Relaxed structures: R-3c LaCuO3(11-20) on P63/mmc WB2(0001)

2 cells of LaCuO3(11-20) on 11 of WB2(0001), with [2-201] along [5-4-10]; the film is strained by +4.2% and −0.5% in the plane and −1.5% along its normal. The learned potential PET-MAD placed the film on the substrate, for up to three pairs of terminations. DFT then relaxed up to 6 Å on each side of the interface, with the rest of the substrate held and the rest of the film rigid, and the same atoms of each slab alone.

The interface (88 B, 20 Cu, 20 La, 60 O and 44 W atoms), relaxed in r2SCAN+rVV10:
232
Lattice="-1.5029 7.8094 0 -10.5205 -2.6031 0 0 0 40.32" pbc="T T F"
B -10.52 -0.87 6.62
B -7.514 -0.87 6.62
B -4.508 -0.87 6.62
B -9.016 -0.002 6.633
B -6.01 -0.002 6.633
B -3.004 -0.002 6.633
B -9.017 1.734 6.62
B -6.011 1.734 6.62
B -3.005 1.734 6.62
B -10.519 2.602 6.633
B -7.513 2.602 6.633
B -4.507 2.602 6.633
B -1.501 2.602 6.633
B -10.52 4.337 6.62
B -7.514 4.337 6.62
B -4.508 4.337 6.62
B -1.502 4.337 6.62
B -12.021 5.205 6.633
B -9.016 5.205 6.633
B -6.01 5.205 6.633
B -3.004 5.205 6.633
B -3.005 6.94 6.62
W -9.014 -1.734 8.199
W -10.517 0.869 8.199
W -7.511 0.869 8.199
W -4.506 0.869 8.199
W -1.5 0.869 8.199
W -9.014 3.472 8.199
W -6.009 3.472 8.199
W -3.003 3.472 8.199
W -7.511 6.075 8.199
W -4.506 6.075 8.199
W -1.5 6.075 8.199
B -10.52 -0.868 9.787
B -7.514 -0.868 9.787
B -4.508 -0.868 9.787
B -9.017 1.735 9.787
B -6.011 1.735 9.787
B -3.006 1.735 9.787
B -10.52 4.338 9.787
B -7.514 4.338 9.787
B -4.508 4.338 9.787
B -1.503 4.338 9.787
B -3.006 6.941 9.787
B -9.017 -1.738 10.437
B -10.52 0.865 10.437
B -7.515 0.865 10.437
B -4.509 0.865 10.437
B -1.503 0.865 10.437
B -9.017 3.468 10.437
B -6.012 3.468 10.437
B -3.006 3.468 10.437
B -7.515 6.071 10.437
B -4.509 6.071 10.437
B -1.503 6.071 10.437
W -10.52 -0.868 11.998
W -7.515 -0.868 11.998
W -4.509 -0.868 11.998
W -9.018 1.735 11.998
W -6.012 1.735 11.998
W -3.006 1.735 11.998
W -10.521 4.339 11.998
W -7.515 4.339 11.998
W -4.509 4.339 11.998
W -1.503 4.339 11.998
W -3.006 6.942 11.998
B -9.018 -1.735 13.591
B -9.018 0 13.591
B -6.012 0 13.591
B -3.006 0 13.591
B 0 0 13.591
B -10.52 0.868 13.591
B -7.515 0.868 13.591
B -4.509 0.868 13.591
B -1.503 0.868 13.591
B -10.52 2.603 13.591
B -7.515 2.603 13.591
B -4.509 2.603 13.591
B -1.503 2.603 13.591
B -9.018 3.471 13.591
B -6.012 3.471 13.591
B -3.006 3.471 13.591
B -9.018 5.206 13.591
B -6.012 5.206 13.591
B -3.006 5.206 13.591
B -7.515 6.074 13.591
B -4.509 6.074 13.591
B -1.503 6.074 13.591
W -10.526 -0.865 15.171
W -7.511 -0.871 15.178
W -4.512 -0.872 15.178
W -9.01 1.738 15.178
W -6.014 1.739 15.165
W -3.005 1.74 15.16
W -10.516 4.341 15.171
W -7.516 4.336 15.171
W -4.508 4.339 15.178
W -1.5 4.337 15.169
W -3.009 6.95 15.166
B -4.504 6.073 16.748
B -9.022 -1.737 16.766
B -10.518 0.865 16.759
B -7.496 0.871 16.782
B -4.513 0.878 16.784
B -1.521 0.875 16.786
B -9.001 3.474 16.78
B -6.02 3.467 16.787
B -3.004 3.455 16.773
B -7.518 6.057 16.786
B -1.503 6.075 16.768
B -10.53 -0.884 17.43
B -7.512 -0.866 17.435
B -4.517 -0.87 17.413
B -9.014 1.728 17.422
B -6.009 1.737 17.441
B -3.011 1.726 17.442
B -10.512 4.335 17.422
B -4.499 4.337 17.415
B -1.506 4.34 17.424
B -3.003 6.951 17.417
B -7.501 4.336 17.458
W -9.019 -1.755 18.915
W -10.549 0.84 18.91
W -7.509 0.872 18.937
W -4.516 0.866 18.914
W -5.971 3.483 18.944
W -3 3.467 18.925
W -4.495 6.089 18.901
W -1.506 6.087 18.922
W -1.508 0.864 18.952
W -9 3.466 18.953
W -7.516 6.076 18.952
O -4.505 -0.834 20.117
O -9.035 1.689 20.093
O -10.537 4.323 20.146
O -4.457 4.363 20.145
O -10.538 -0.872 20.244
O -7.516 -0.857 20.214
O -1.486 4.376 20.2
O -3.034 6.926 20.188
Cu -7.451 4.202 21.123
Cu -6.648 0.193 21.671
Cu -1.388 1.593 21.69
Cu -2.068 5.031 21.913
La -4.536 2.825 22.232
La -10.352 5.519 22.333
La -4.979 6.661 22.285
La -9.78 1.679 22.359
O -8.678 3.673 22.597
O -6.149 4.679 22.562
O -2.79 1.189 22.848
O -8.116 -0.001 23.045
O -5.443 0.566 23.048
O -11.48 3.609 23.119
O -3.419 4.821 23.197
O -10.718 -0.852 23.288
Cu -9.342 -0.319 24.64
Cu -4.077 0.944 24.582
O -4.685 2.824 24.604
Cu -4.903 4.778 24.644
O -9.904 1.653 24.656
Cu -10.157 3.574 24.703
O -5.09 6.79 24.685
O -10.216 5.505 24.767
La -6.282 -1.414 24.875
La -1.021 -0.165 24.856
La -7.163 2.289 24.934
La -1.925 3.602 24.967
O -6.44 4.449 25.775
O -7.942 0.216 25.873
O -2.675 1.491 25.857
O -1.183 5.704 25.909
O -10.57 -0.636 26.123
O -5.361 0.651 26.093
O -8.934 3.587 26.161
O -3.699 4.908 26.237
O -7.886 6.143 27.193
O -2.626 7.444 27.193
Cu -6.761 0.286 27.416
La -9.766 1.59 27.394
Cu -1.5 1.588 27.416
La -4.506 2.891 27.394
Cu -7.511 4.191 27.416
La -10.517 5.495 27.436
Cu -2.251 5.493 27.416
La -5.257 6.796 27.436
O -7.137 2.238 27.637
O -1.877 3.539 27.637
O -8.221 -0.262 28.583
O -2.961 1.039 28.583
O -11.308 3.438 28.581
O -6.047 4.739 28.581
O -5.605 0.398 28.974
O -0.345 1.7 28.974
O -8.663 4.073 28.976
O -3.403 5.375 28.976
O -9.769 1.588 29.937
O -4.508 2.889 29.937
Cu -9.414 -0.379 30.094
Cu -4.153 0.922 30.094
La -7.137 2.238 30.14
La -1.877 3.54 30.14
Cu -10.119 3.552 30.093
Cu -4.859 4.853 30.093
La -7.889 6.143 30.104
La -2.629 7.445 30.104
O -10.512 5.493 30.3
O -5.251 6.794 30.3
O -7.955 0.111 31.126
O -2.695 1.413 31.126
O -11.578 3.072 31.125
O -6.318 4.374 31.125
O -10.604 -0.596 31.79
O -5.344 0.706 31.79
O -8.93 3.745 31.795
O -3.67 5.047 31.795
O -7.888 6.137 32.62
O -2.628 7.439 32.62
Cu -6.894 0.257 32.788
La -9.771 1.579 32.778
Cu -1.634 1.558 32.788
O -7.118 2.241 32.847
La -4.511 2.881 32.778
O -1.857 3.543 32.847
Cu -7.381 4.208 32.793
La -10.521 5.483 32.779
Cu -2.121 5.51 32.793
La -5.261 6.784 32.779
O -8.435 -0.157 33.733
O -3.175 1.145 33.733
O -11.105 3.327 33.74
O -5.845 4.628 33.74

The strained slab of R-3c LaCuO3(11-20) alone (20 Cu, 20 La and 60 O atoms), relaxed in r2SCAN+rVV10:
100
Lattice="-1.5029 7.8094 0 -10.5205 -2.6031 0 0 0 25.92" pbc="T T F"
O -10.357 -0.614 6.641
O -5.097 0.687 6.641
O -9.149 3.743 6.641
O -3.889 5.044 6.641
Cu -6.62 0.281 7.592
La -9.741 1.55 7.606
Cu -1.36 1.583 7.592
La -4.481 2.852 7.605
Cu -7.623 4.129 7.592
Cu -2.362 5.431 7.591
La -10.511 5.451 7.614
O -7.832 6.127 7.601
La -5.25 6.753 7.613
O -2.574 7.428 7.6
O -7.154 2.19 7.749
O -1.892 3.494 7.75
O -8.177 -0.177 8.603
O -2.916 1.126 8.602
O -11.315 3.236 8.597
O -6.054 4.537 8.597
O -10.819 -0.798 9.257
O -5.558 0.505 9.257
O -8.684 3.962 9.252
O -3.424 5.264 9.252
O -9.726 1.574 10.141
O -4.465 2.875 10.14
La -7.871 6.13 10.217
La -2.611 7.433 10.217
Cu -9.343 -0.37 10.296
Cu -4.083 0.932 10.296
La -7.118 2.224 10.261
Cu -10.151 3.502 10.295
La -1.858 3.525 10.261
Cu -4.891 4.804 10.295
O -10.522 5.459 10.397
O -5.262 6.761 10.397
O -7.856 0.133 11.397
O -2.596 1.435 11.397
O -6.368 4.287 11.402
O -1.109 5.589 11.402
O -10.478 -0.517 11.851
O -5.219 0.785 11.851
O -9.012 3.667 11.851
O -3.752 4.969 11.851
O -7.866 6.125 12.726
O -2.606 7.427 12.726
Cu -6.74 0.268 12.949
La -9.745 1.572 12.927
Cu -1.48 1.57 12.949
La -4.485 2.873 12.927
Cu -7.491 4.173 12.949
Cu -2.231 5.475 12.949
La -10.497 5.477 12.969
La -5.237 6.779 12.969
O -7.117 2.22 13.17
O -1.857 3.522 13.17
O -8.201 -0.28 14.116
O -2.941 1.021 14.116
O -11.287 3.42 14.114
O -6.027 4.722 14.114
O -5.585 0.381 14.507
O -0.324 1.682 14.507
O -8.643 4.055 14.509
O -3.383 5.357 14.509
O -9.748 1.57 15.47
O -4.488 2.872 15.47
Cu -9.393 -0.397 15.627
Cu -4.133 0.905 15.627
Cu -10.099 3.534 15.626
Cu -4.839 4.835 15.626
La -7.869 6.125 15.637
La -2.609 7.427 15.637
La -7.117 2.221 15.673
La -1.857 3.522 15.673
O -10.491 5.475 15.833
O -5.231 6.777 15.833
O -7.934 0.093 16.659
O -2.674 1.395 16.659
O -11.557 3.055 16.657
O -6.297 4.356 16.657
O -10.584 -0.613 17.323
O -5.324 0.688 17.323
O -8.909 3.728 17.328
O -3.649 5.029 17.328
O -7.867 6.12 18.153
O -2.607 7.421 18.153
Cu -6.873 0.239 18.321
Cu -1.613 1.54 18.321
La -9.751 1.561 18.311
La -4.491 2.863 18.311
Cu -7.361 4.19 18.326
La -10.501 5.465 18.312
Cu -2.101 5.492 18.326
La -5.241 6.766 18.312
O -7.097 2.224 18.38
O -1.837 3.525 18.38
O -8.414 -0.175 19.266
O -3.154 1.127 19.266
O -11.085 3.309 19.273
O -5.824 4.61 19.273

The interface (88 B, 20 Cu, 20 La, 60 O and 44 W atoms), relaxed in r2SCAN+rVV10:
232
Lattice="-1.5029 7.8094 0 -10.5205 -2.6031 0 0 0 40.32" pbc="T T F"
B -10.52 -0.87 6.662
B -7.514 -0.87 6.662
B -4.508 -0.87 6.662
B -9.016 -0.002 6.675
B -6.01 -0.002 6.675
B -3.004 -0.002 6.675
B -9.017 1.734 6.662
B -6.011 1.734 6.662
B -3.005 1.734 6.662
B -10.519 2.602 6.675
B -7.513 2.602 6.675
B -4.507 2.602 6.675
B -1.501 2.602 6.675
B -10.52 4.337 6.662
B -7.514 4.337 6.662
B -4.508 4.337 6.662
B -1.502 4.337 6.662
B -12.021 5.205 6.675
B -9.016 5.205 6.675
B -6.01 5.205 6.675
B -3.004 5.205 6.675
B -3.005 6.94 6.662
W -9.014 -1.734 8.242
W -10.517 0.869 8.242
W -7.511 0.869 8.242
W -4.506 0.869 8.242
W -1.5 0.869 8.242
W -9.014 3.472 8.242
W -6.009 3.472 8.242
W -3.003 3.472 8.242
W -7.511 6.075 8.242
W -4.506 6.075 8.242
W -1.5 6.075 8.242
B -10.52 -0.868 9.83
B -7.514 -0.868 9.83
B -4.508 -0.868 9.83
B -9.017 1.735 9.83
B -6.011 1.735 9.83
B -3.006 1.735 9.83
B -10.52 4.338 9.83
B -7.514 4.338 9.83
B -4.508 4.338 9.83
B -1.503 4.338 9.83
B -3.006 6.941 9.83
B -9.017 -1.738 10.48
B -10.52 0.865 10.48
B -7.515 0.865 10.48
B -4.509 0.865 10.48
B -1.503 0.865 10.48
B -9.017 3.468 10.48
B -6.012 3.468 10.48
B -3.006 3.468 10.48
B -7.515 6.071 10.48
B -4.509 6.071 10.48
B -1.503 6.071 10.48
W -10.52 -0.868 12.04
W -7.515 -0.868 12.04
W -4.509 -0.868 12.04
W -9.018 1.735 12.04
W -6.012 1.735 12.04
W -3.006 1.735 12.04
W -10.521 4.339 12.04
W -7.515 4.339 12.04
W -4.509 4.339 12.04
W -1.503 4.339 12.04
W -3.006 6.942 12.04
B -9.018 -1.735 13.634
B -9.018 0 13.634
B -6.012 0 13.634
B -3.006 0 13.634
B 0 0 13.634
B -10.52 0.868 13.634
B -7.515 0.868 13.634
B -4.509 0.868 13.634
B -1.503 0.868 13.634
B -10.52 2.603 13.634
B -7.515 2.603 13.634
B -4.509 2.603 13.634
B -1.503 2.603 13.634
B -9.018 3.471 13.634
B -6.012 3.471 13.634
B -3.006 3.471 13.634
B -9.018 5.206 13.634
B -6.012 5.206 13.634
B -3.006 5.206 13.634
B -7.515 6.074 13.634
B -4.509 6.074 13.634
B -1.503 6.074 13.634
W -10.531 -0.866 15.21
W -7.51 -0.869 15.215
W -4.507 -0.872 15.216
W -9.025 1.742 15.204
W -6.019 1.734 15.216
W -3.004 1.738 15.234
W -10.52 4.338 15.208
W -7.513 4.349 15.205
W -1.517 4.332 15.211
W -3.015 6.939 15.233
W -4.501 4.343 15.261
B -9.018 -1.739 16.801
B -10.54 0.87 16.795
B -7.52 0.859 16.79
B -4.504 0.875 16.847
B -1.513 0.876 16.823
B -9.018 3.472 16.799
B -6.016 3.466 16.806
B -7.519 6.086 16.813
B -4.504 6.089 16.839
B -1.508 6.053 16.823
B -3.008 3.474 16.881
B -10.511 -0.88 17.446
B -7.513 -0.857 17.441
B -9.023 1.728 17.436
B -6.014 1.73 17.429
B -4.505 -0.846 17.491
B -3.012 1.752 17.498
B -10.525 4.332 17.455
B -7.54 4.325 17.456
B -4.502 4.346 17.547
B -1.513 4.33 17.476
B -2.992 6.945 17.466
W -10.51 0.846 18.934
W -6.116 3.519 18.93
W -8.957 -1.735 18.953
W -7.512 0.876 18.957
W -4.529 0.937 18.996
W -1.488 0.882 18.998
W -9.068 3.427 18.965
W -7.49 6.016 18.951
W -1.484 6.056 18.958
W -4.554 6.168 18.995
W -2.914 3.453 19.173
O -10.435 -0.858 20.183
O -9.093 1.696 20.211
O -6.079 1.772 20.166
O -7.485 -0.836 20.273
O -10.495 4.325 20.27
O -5.932 5.118 20.288
O -2.911 6.922 20.255
O -3.267 3.851 21.003
Cu -2.985 1.499 21.182
Cu -9.02 4.236 21.627
Cu -3.735 5.866 21.719
Cu -8.095 0.007 21.931
La -5.202 -0.952 22.107
La -10.493 -2.32 22.227
La -11.303 1.5 22.168
La -5.714 3.086 22.229
O -1.578 1.926 22.58
O -4.134 1.057 22.708
O -7.607 4.546 22.769
O -6.953 1.194 23.016
O -10.214 3.614 23.072
O -4.982 5.371 23.077
O -2.35 5.88 23.102
O -9.468 0.071 23.231
O -5.398 -0.919 24.44
O -10.472 -2.207 24.544
Cu -5.629 1.06 24.531
Cu -10.893 -0.334 24.577
Cu -11.537 3.603 24.562
Cu -6.34 5.004 24.552
O -11.279 1.558 24.652
La -8.605 2.278 24.681
O -5.756 3.075 24.671
La -2.668 -0.201 24.767
La -3.307 3.898 24.827
La -7.869 -1.564 24.922
O -1.847 1.862 25.708
O -7.102 0.547 25.811
O -10.175 4.111 25.828
O -4.916 5.553 25.845
O -4.38 1.099 26.006
O -7.587 4.756 26.007
O -2.322 6.02 25.993
O -9.624 -0.107 26.13
O -8.614 2.338 27.101
O -3.354 3.639 27.101
La -10.493 -2.216 27.302
La -5.233 -0.914 27.302
Cu -8.239 0.386 27.324
La -11.245 1.689 27.344
Cu -2.979 1.687 27.324
La -5.985 2.991 27.344
Cu -8.991 4.29 27.324
Cu -3.731 5.592 27.324
O -7.865 -1.567 27.545
O -2.605 -0.266 27.545
O -6.775 0.934 28.489
O -1.515 2.236 28.489
O -10.452 3.742 28.491
O -5.191 5.043 28.491
O -9.427 0.292 28.766
O -4.166 1.593 28.766
O -7.819 4.35 28.882
O -2.558 5.652 28.882
O -10.561 -2.235 29.805
O -5.301 -0.933 29.805
Cu -10.869 -0.27 29.975
Cu -5.608 1.032 29.975
La -8.592 2.311 30.021
Cu -11.64 3.62 29.997
La -3.332 3.612 30.021
Cu -6.379 4.921 29.997
La -7.808 -1.555 30.064
La -2.548 -0.253 30.064
O -11.22 1.676 30.222
O -5.959 2.978 30.222
O -10.183 4.119 31.04
O -4.923 5.421 31.04
O -9.54 -0.161 31.223
O -4.279 1.14 31.223
O -6.95 0.551 31.453
O -1.69 1.853 31.453
O -7.548 4.782 31.677
O -2.288 6.083 31.677
O -8.535 2.352 32.529
O -3.275 3.654 32.529
La -10.363 -2.14 32.677
La -5.102 -0.839 32.677
Cu -8.347 0.338 32.713
Cu -3.087 1.64 32.713
La -11.123 1.786 32.694
La -5.863 3.088 32.694
Cu -9.052 4.297 32.7
Cu -3.792 5.598 32.7
O -7.794 -1.559 32.775
O -2.534 -0.258 32.775
O -10.605 3.891 33.64
O -5.345 5.193 33.64
O -9.907 0.05 33.716
O -4.646 1.351 33.716

The strained slab of R-3c LaCuO3(11-20) alone (20 Cu, 20 La and 60 O atoms), relaxed in r2SCAN+rVV10:
100
Lattice="-1.5029 7.8094 0 -10.5205 -2.6031 0 0 0 25.92" pbc="T T F"
O -10.65 3.94 6.544
O -5.391 5.241 6.544
O -9.859 -0.015 6.621
O -4.599 1.286 6.622
La -10.384 -2.135 7.58
La -5.123 -0.834 7.581
Cu -8.329 0.377 7.564
Cu -3.069 1.679 7.564
La -11.119 1.76 7.613
O -8.624 2.325 7.58
La -5.86 3.062 7.613
O -3.367 3.626 7.58
Cu -9.125 4.244 7.551
Cu -3.865 5.545 7.55
O -7.872 -1.568 7.745
O -2.61 -0.266 7.744
O -6.822 0.822 8.58
O -1.562 2.125 8.58
O -7.707 4.51 8.767
O -2.447 5.81 8.767
O -10.309 3.753 9.061
O -5.049 5.058 9.061
O -9.471 0.209 9.237
O -4.21 1.508 9.238
O -10.446 -2.214 10.073
O -5.187 -0.913 10.075
La -8.569 2.347 10.201
La -3.309 3.648 10.2
La -7.861 -1.601 10.251
Cu -10.907 -0.289 10.291
La -2.601 -0.301 10.251
Cu -5.647 1.012 10.292
Cu -11.64 3.636 10.296
Cu -6.38 4.938 10.296
O -6.09 2.959 10.449
O -0.831 4.26 10.451
O -7.088 0.44 11.399
O -1.828 1.741 11.399
O -10.233 4.177 11.549
O -4.973 5.478 11.549
O -7.619 4.845 11.721
O -2.359 6.147 11.72
O -9.73 -0.13 11.838
O -4.47 1.172 11.838
O -8.636 2.333 12.731
O -3.375 3.634 12.731
La -10.515 -2.221 12.932
La -5.255 -0.919 12.932
Cu -8.261 0.381 12.954
La -11.266 1.685 12.974
Cu -3.001 1.683 12.954
La -6.006 2.986 12.974
Cu -9.013 4.285 12.954
Cu -3.752 5.587 12.954
O -7.887 -1.572 13.175
O -2.626 -0.271 13.175
O -6.797 0.929 14.119
O -1.536 2.231 14.119
O -10.473 3.737 14.121
O -5.213 5.038 14.121
O -9.448 0.287 14.396
O -4.188 1.588 14.396
O -7.84 4.345 14.512
O -2.58 5.647 14.512
O -10.582 -2.24 15.435
O -5.322 -0.938 15.435
Cu -10.89 -0.275 15.605
Cu -5.63 1.027 15.605
Cu -11.661 3.615 15.627
Cu -6.401 4.916 15.627
La -7.83 -1.56 15.694
La -2.57 -0.258 15.694
La -8.614 2.306 15.651
La -3.354 3.608 15.651
O -11.241 1.671 15.852
O -5.981 2.973 15.852
O -10.205 4.114 16.67
O -4.944 5.416 16.67
O -9.561 -0.166 16.853
O -4.301 1.135 16.853
O -6.972 0.546 17.083
O -1.712 1.848 17.083
O -7.57 4.777 17.307
O -2.309 6.078 17.307
O -8.557 2.347 18.159
O -3.297 3.649 18.159
La -10.384 -2.145 18.307
La -5.124 -0.844 18.307
Cu -8.369 0.333 18.343
Cu -3.108 1.635 18.343
La -11.145 1.782 18.324
La -5.885 3.083 18.324
Cu -9.074 4.292 18.33
Cu -3.814 5.593 18.33
O -7.815 -1.564 18.405
O -2.555 -0.263 18.405
O -9.928 0.045 19.346
O -4.668 1.346 19.346
O -10.627 3.886 19.27
O -5.366 5.188 19.27
